Relaxed crystal structures

ScHfSi (P4/nmm), relaxed in r2SCAN:
{"group": "P4/nmm", "origin": 2, "cell": {"a": 3.91, "c": 7.43}, "sites": [["Sc", "2a", 0.75, 0.25, 0], ["Hf", "2c", 0.25, 0.25, 0.358], ["Si", "2c", 0.25, 0.25, 0.7239]]}

ScHfSi (Fmmm), relaxed in r2SCAN:
{"group": "Fmmm", "cell": {"a": 9.426, "b": 9.304, "c": 5.264}, "sites": [["Hf", "8g", 0.1609, 0, 0], ["Sc", "8h", 0, 0.3401, 0], ["Si", "8f", 0.25, 0.25, 0.25]]}

ScHfSi (I4/mmm), relaxed in r2SCAN:
{"group": "I4/mmm", "cell": {"a": 4.016, "c": 14.852}, "sites": [["Hf", "4c", 0, 0.5, 0], ["Sc", "4e", 0, 0, 0.3237], ["Si", "4e", 0, 0, 0.1348]]}

ScHfSi (Amm2), relaxed in r2SCAN:
{"group": "Amm2", "cell": {"a": 5.646, "b": 13.645, "c": 7.817}, "sites": [["Hf", "8f", 0.2512, 0.3334, 0], ["Hf", "2a", 0, 0, 0.2588], ["Sc", "4d", 0, 0.1237, 0.8778], ["Sc", "2b", 0.5, 0, 0.7479], ["Sc", "4e", 0.5, 0.1228, 0.1227], ["Si", "4d", 0, 0.3042, 0.698], ["Si", "2b", 0.5, 0, 0.3934], ["Si", "4e", 0.5, 0.3035, 0.3038]]}

ScHfSi (P4/nbm), relaxed in r2SCAN:
{"group": "P4/nbm", "origin": 1, "cell": {"a": 6.592, "c": 32.064}, "sites": [["Hf", "8m", 0.1564, 0.6564, 0.0398], ["Hf", "8m", 0.3431, 0.8431, 0.1211], ["Hf", "8m", 0.1562, 0.6562, 0.2002], ["Sc", "8m", 0.3369, 0.8369, 0.2825], ["Sc", "8m", 0.1668, 0.6668, 0.3698], ["Sc", "8m", 0.3332, 0.8332, 0.4564], ["Si", "2a", 0, 0, 0], ["Si", "4g", 0, 0, 0.0803], ["Si", "4g", 0, 0, 0.1608], ["Si", "4g", 0, 0, 0.2411], ["Si", "4g", 0, 0, 0.3262], ["Si", "4g", 0, 0, 0.4132], ["Si", "2b", 0, 0, 0.5]]}

ScHfSi (Ima2), relaxed in r2SCAN:
{"group": "Ima2", "cell": {"a": 5.248, "b": 6.612, "c": 6.636}, "sites": [["Hf", "4b", 0.25, 0.6616, 0.16], ["Sc", "4b", 0.25, 0.3444, 0.8401], ["Si", "4a", 0, 0, -0.0058]]}

ScHfSi (Pmc21), relaxed in r2SCAN:
{"group": "Pmc2_1", "cell": {"a": 3.913, "b": 17.159, "c": 7.01}, "sites": [["Sc", "2a", 0, 0.0311, 0], ["Sc", "2a", 0, 0.2334, 0.151], ["Sc", "2a", 0, 0.175, 0.6574], ["Hf", "2a", 0, 0.4193, 0.0117], ["Hf", "2a", 0, 0.3813, 0.4955], ["Sc", "2b", 0.5, 0.102, 0.3272], ["Hf", "2b", 0.5, 0.3117, 0.8209], ["Hf", "2b", 0.5, 0.5118, 0.2435], ["Si", "2b", 0.5, 0.0523, 0.7055], ["Si", "2b", 0.5, 0.1534, 0.9448], ["Si", "2b", 0.5, 0.3493, 0.2077], ["Si", "2b", 0.5, 0.257, 0.4555]]}

ScHfSi (Pmc21), relaxed in r2SCAN:
{"group": "Pmc2_1", "cell": {"a": 3.753, "b": 17.731, "c": 7.016}, "sites": [["Hf", "2a", 0, 0.0302, 0], ["Hf", "2a", 0, 0.2243, 0.1612], ["Hf", "2a", 0, 0.1641, 0.6532], ["Sc", "2a", 0, 0.411, 0.0058], ["Sc", "2a", 0, 0.3699, 0.4991], ["Hf", "2b", 0.5, 0.0984, 0.3287], ["Sc", "2b", 0.5, 0.296, 0.8286], ["Sc", "2b", 0.5, 0.5006, 0.2498], ["Si", "2b", 0.5, 0.049, 0.7037], ["Si", "2b", 0.5, 0.1466, 0.9512], ["Si", "2b", 0.5, 0.3399, 0.2117], ["Si", "2b", 0.5, 0.2458, 0.456]]}

ScHfSi (I4/mmm), relaxed in r2SCAN:
{"group": "I4/mmm", "cell": {"a": 3.894, "c": 14.94}, "sites": [["Sc", "4c", 0, 0.5, 0], ["Hf", "4e", 0, 0, 0.319], ["Si", "4e", 0, 0, 0.1369]]}
